Relaxed structures: Pnnm RuP2(001) on Fm-3m HfO2(111)

2 cells of RuP2(001) on 6 of HfO2(111), with [010] along [1-21]; the film is strained by +4.7% and +4.7% in the plane and −2.2% along its normal. The learned potential PET-MAD placed the film on the substrate, for up to three pairs of terminations. DFT then relaxed up to 6 Å on each side of the interface, with the rest of the substrate held and the rest of the film rigid, and the same atoms of each slab alone.

The interface (42 Hf, 84 O, 64 P and 32 Ru atoms), relaxed in r2SCAN+rVV10:
222
Lattice="0 6.1702 0 -10.6871 0 0 0 0 56" pbc="T T F"
O -10.685 2.056 7.051
O -7.123 2.056 7.051
O -3.56 2.056 7.051
O -8.904 5.141 7.051
O -5.342 5.141 7.051
O -1.779 5.141 7.051
Hf -8.909 3.079 7.849
Hf -5.346 3.079 7.849
Hf -1.784 3.079 7.849
Hf -7.128 6.164 7.849
Hf -3.565 6.164 7.849
Hf -0.003 6.164 7.849
O -8.905 1.027 8.582
O -5.343 1.027 8.582
O -1.78 1.027 8.582
O -7.124 4.112 8.582
O -3.561 4.112 8.582
O 0.001 4.112 8.582
O -8.906 3.083 9.983
O -5.343 3.083 9.983
O -1.781 3.083 9.983
O -7.125 6.168 9.983
O -3.562 6.168 9.983
O 0 6.168 9.983
Hf -8.912 1.026 10.725
Hf -5.35 1.026 10.725
Hf -1.787 1.026 10.725
Hf -7.131 4.111 10.725
Hf -3.568 4.111 10.725
Hf -0.006 4.111 10.725
O -7.125 2.055 11.453
O -3.563 2.055 11.453
O 0 2.055 11.453
O -8.906 5.14 11.453
O -5.344 5.14 11.453
O -1.782 5.14 11.453
O -8.906 1.028 12.921
O -5.343 1.028 12.921
O -1.781 1.028 12.921
O -7.125 4.114 12.921
O -3.562 4.114 12.921
O 0 4.114 12.921
Hf -7.125 2.057 13.648
Hf -3.562 2.057 13.648
Hf 0 2.057 13.648
Hf -8.906 5.142 13.648
Hf -5.343 5.142 13.648
Hf -1.781 5.142 13.648
O -7.125 0 14.375
O -3.562 0 14.375
O 0 0 14.375
O -8.906 3.085 14.375
O -5.343 3.085 14.375
O -1.781 3.085 14.375
O -7.125 2.057 15.829
O -3.562 2.057 15.829
O 0 2.057 15.829
O -8.906 5.142 15.829
O -5.343 5.142 15.829
O -1.781 5.142 15.829
Hf -7.125 0 16.556
Hf -3.562 0 16.556
Hf 0 0 16.556
Hf -8.906 3.085 16.556
Hf -5.343 3.085 16.556
Hf -1.781 3.085 16.556
O -8.906 1.028 17.284
O -5.343 1.028 17.284
O -1.781 1.028 17.284
O -7.125 4.114 17.284
O -3.562 4.114 17.284
O 0 4.114 17.284
O -7.125 0 18.738
O -3.562 0 18.738
O 0 0 18.738
O -8.906 3.085 18.738
O -5.343 3.085 18.738
O -1.781 3.085 18.738
Hf -8.906 1.028 19.465
Hf -5.343 1.028 19.465
Hf -1.781 1.028 19.465
Hf -7.125 4.114 19.465
Hf -3.562 4.114 19.465
Hf 0 4.114 19.465
O -7.125 2.057 20.192
O -3.562 2.057 20.192
O 0 2.057 20.192
O -8.906 5.142 20.192
O -5.343 5.142 20.192
O -1.781 5.142 20.192
O -8.971 1.051 21.617
O -3.566 4.119 21.635
O -5.249 1.043 21.663
O -1.812 0.969 21.675
O -7.143 4.077 21.657
O -10.666 4.163 21.697
Hf -3.542 2.101 22.329
Hf -7.142 2.03 22.354
Hf -0.026 2.081 22.384
Hf -1.76 5.102 22.424
Hf -8.859 5.191 22.408
Hf -5.406 5.17 22.4
O -7.122 0.054 22.855
O -1.805 3.059 23.03
O -8.916 3.019 23.14
O -5.336 3.117 23.125
O -10.657 0.109 23.221
O -3.557 6.018 23.263
O -3.566 2.024 24.493
O -8.702 5.118 24.521
O -7.099 2.006 24.571
O -1.574 4.96 24.642
O -5.631 5.173 24.609
O -0.086 2.265 24.692
Hf -8.891 3.064 25.221
Hf -5.338 3.09 25.187
Hf -10.646 0.047 25.333
Hf -1.955 3.007 25.329
Hf -3.6 6.111 25.293
Hf -7.138 0.129 25.636
O -3.692 4.14 25.855
O -1.856 0.904 26.048
O -8.975 1.088 26.012
O -5.188 1.116 26.072
O -7.151 3.875 26.35
O -10.127 4.406 26.356
Ru -6.062 0.848 28.03
Ru -0.772 0.992 28.001
P -6.958 3.305 28.015
P -1.569 3.264 27.972
P -10.565 4.749 27.978
P -5.255 4.872 28.361
P -7.926 0.155 29.184
P -9.668 1.721 29.324
P -4.237 1.757 29.306
P -2.479 0.226 29.353
Ru -8.786 4.016 29.387
Ru -3.346 4.043 29.392
Ru -6.085 0.993 30.804
Ru -0.713 0.959 30.809
P -6.98 3.243 30.795
P -1.584 3.273 30.805
P -10.55 4.832 30.811
P -5.263 4.849 30.816
P -7.87 0.205 32.167
P -2.545 0.21 32.184
P -9.613 1.746 32.203
P -4.307 1.761 32.165
Ru -8.749 4.053 32.193
Ru -3.451 4.077 32.174
Ru -6.084 0.973 33.616
Ru -0.74 0.973 33.616
P -6.951 3.276 33.617
P -1.607 3.276 33.617
P -10.553 4.844 33.615
P -5.21 4.844 33.615
P -7.883 0.185 35.028
P -2.539 0.185 35.028
P -9.624 1.755 35.03
P -4.281 1.755 35.03
Ru -8.749 4.06 35.027
Ru -3.406 4.06 35.027
Ru -6.084 0.973 36.44
Ru -0.74 0.973 36.44
P -6.951 3.276 36.441
P -1.607 3.276 36.441
P -10.553 4.844 36.44
P -5.21 4.844 36.44
P -7.883 0.185 37.852
P -2.539 0.185 37.852
P -9.624 1.755 37.855
P -4.281 1.755 37.855
Ru -8.749 4.06 37.852
Ru -3.406 4.06 37.852
Ru -6.084 0.973 39.265
Ru -0.74 0.973 39.265
P -6.951 3.276 39.266
P -1.607 3.276 39.266
P -10.553 4.844 39.264
P -5.21 4.844 39.264
P -7.883 0.185 40.677
P -2.539 0.185 40.677
P -9.624 1.755 40.679
P -4.281 1.755 40.679
Ru -8.749 4.06 40.677
Ru -3.406 4.06 40.677
Ru -6.084 0.973 42.09
Ru -0.74 0.973 42.09
P -6.951 3.276 42.091
P -1.607 3.276 42.091
P -10.553 4.844 42.089
P -5.21 4.844 42.089
P -7.883 0.185 43.502
P -2.539 0.185 43.502
P -9.624 1.755 43.504
P -4.281 1.755 43.504
Ru -8.749 4.06 43.501
Ru -3.406 4.06 43.501
Ru -6.08 0.972 44.937
Ru -0.736 0.972 44.937
P -6.95 3.286 44.91
P -1.607 3.286 44.91
P -10.551 4.831 44.91
P -5.207 4.831 44.91
P -7.899 0.176 46.325
P -2.556 0.176 46.325
P -9.599 1.764 46.326
P -4.256 1.764 46.326
Ru -8.748 4.058 46.287
Ru -3.404 4.058 46.287
Ru -6.079 0.969 47.727
Ru -0.735 0.969 47.727
P -6.943 3.279 47.755
P -1.599 3.279 47.755
P -10.555 4.83 47.753
P -5.211 4.83 47.753
P -7.963 0.156 48.889
P -2.62 0.156 48.889
P -9.532 1.783 48.894
P -4.188 1.783 48.894
Ru -8.752 4.056 48.975
Ru -3.409 4.056 48.975

The strained slab of Pnnm RuP2(001) alone (64 P and 32 Ru atoms), relaxed in r2SCAN+rVV10:
96
Lattice="0 6.1702 0 -10.6871 0 0 0 0 34.56" pbc="T T F"
Ru -6.1 1.035 6.797
Ru -0.756 1.035 6.797
P -6.866 3.303 6.826
P -1.523 3.303 6.826
P -10.676 4.937 6.827
P -5.332 4.937 6.827
P -7.867 0.252 8.049
P -2.524 0.252 8.049
P -9.676 1.819 8.049
P -4.332 1.819 8.049
Ru -8.771 4.121 8.069
Ru -3.428 4.121 8.069
Ru -6.099 1.036 9.538
Ru -0.756 1.036 9.538
P -6.969 3.337 9.499
P -1.626 3.337 9.499
P -10.572 4.904 9.499
P -5.229 4.904 9.499
P -7.897 0.26 10.918
P -2.554 0.26 10.918
P -9.647 1.811 10.919
P -4.303 1.811 10.919
Ru -8.771 4.121 10.898
Ru -3.428 4.121 10.898
Ru -6.102 1.034 12.337
Ru -0.758 1.034 12.337
P -6.969 3.337 12.338
P -1.625 3.337 12.338
P -10.571 4.905 12.336
P -5.228 4.905 12.336
P -7.901 0.246 13.749
P -2.557 0.246 13.749
Ru -8.767 4.121 13.749
Ru -3.424 4.121 13.749
P -9.642 1.816 13.752
P -4.299 1.816 13.752
Ru -6.102 1.034 15.162
Ru -0.758 1.034 15.162
P -6.969 3.337 15.163
P -1.625 3.337 15.163
P -10.571 4.905 15.161
P -5.228 4.905 15.161
P -7.901 0.246 16.574
P -2.557 0.246 16.574
P -9.642 1.816 16.576
P -4.299 1.816 16.576
Ru -8.767 4.121 16.574
Ru -3.424 4.121 16.574
Ru -6.102 1.034 17.987
Ru -0.758 1.034 17.987
P -6.969 3.337 17.988
P -1.625 3.337 17.988
P -10.571 4.905 17.986
P -5.228 4.905 17.986
P -7.901 0.246 19.399
P -2.557 0.246 19.399
P -9.642 1.816 19.401
P -4.299 1.816 19.401
Ru -8.767 4.121 19.398
Ru -3.424 4.121 19.398
Ru -6.102 1.034 20.811
Ru -0.758 1.034 20.811
P -6.969 3.337 20.812
P -1.625 3.337 20.812
P -10.571 4.905 20.811
P -5.228 4.905 20.811
P -7.901 0.246 22.223
P -2.557 0.246 22.223
P -9.642 1.816 22.226
P -4.299 1.816 22.226
Ru -8.767 4.121 22.223
Ru -3.424 4.121 22.223
P -6.968 3.347 23.632
P -1.625 3.347 23.632
P -10.569 4.892 23.631
P -5.225 4.892 23.631
Ru -6.098 1.033 23.658
Ru -0.754 1.033 23.658
P -7.917 0.237 25.047
P -2.574 0.237 25.047
P -9.617 1.825 25.047
P -4.274 1.825 25.047
Ru -8.765 4.119 25.009
Ru -3.422 4.119 25.009
Ru -6.097 1.03 26.448
Ru -0.753 1.03 26.448
P -6.961 3.34 26.477
P -1.617 3.34 26.477
P -10.572 4.891 26.474
P -5.229 4.891 26.474
P -7.981 0.217 27.611
P -2.638 0.217 27.611
P -9.55 1.844 27.616
P -4.206 1.844 27.616
Ru -8.77 4.117 27.696
Ru -3.426 4.117 27.696
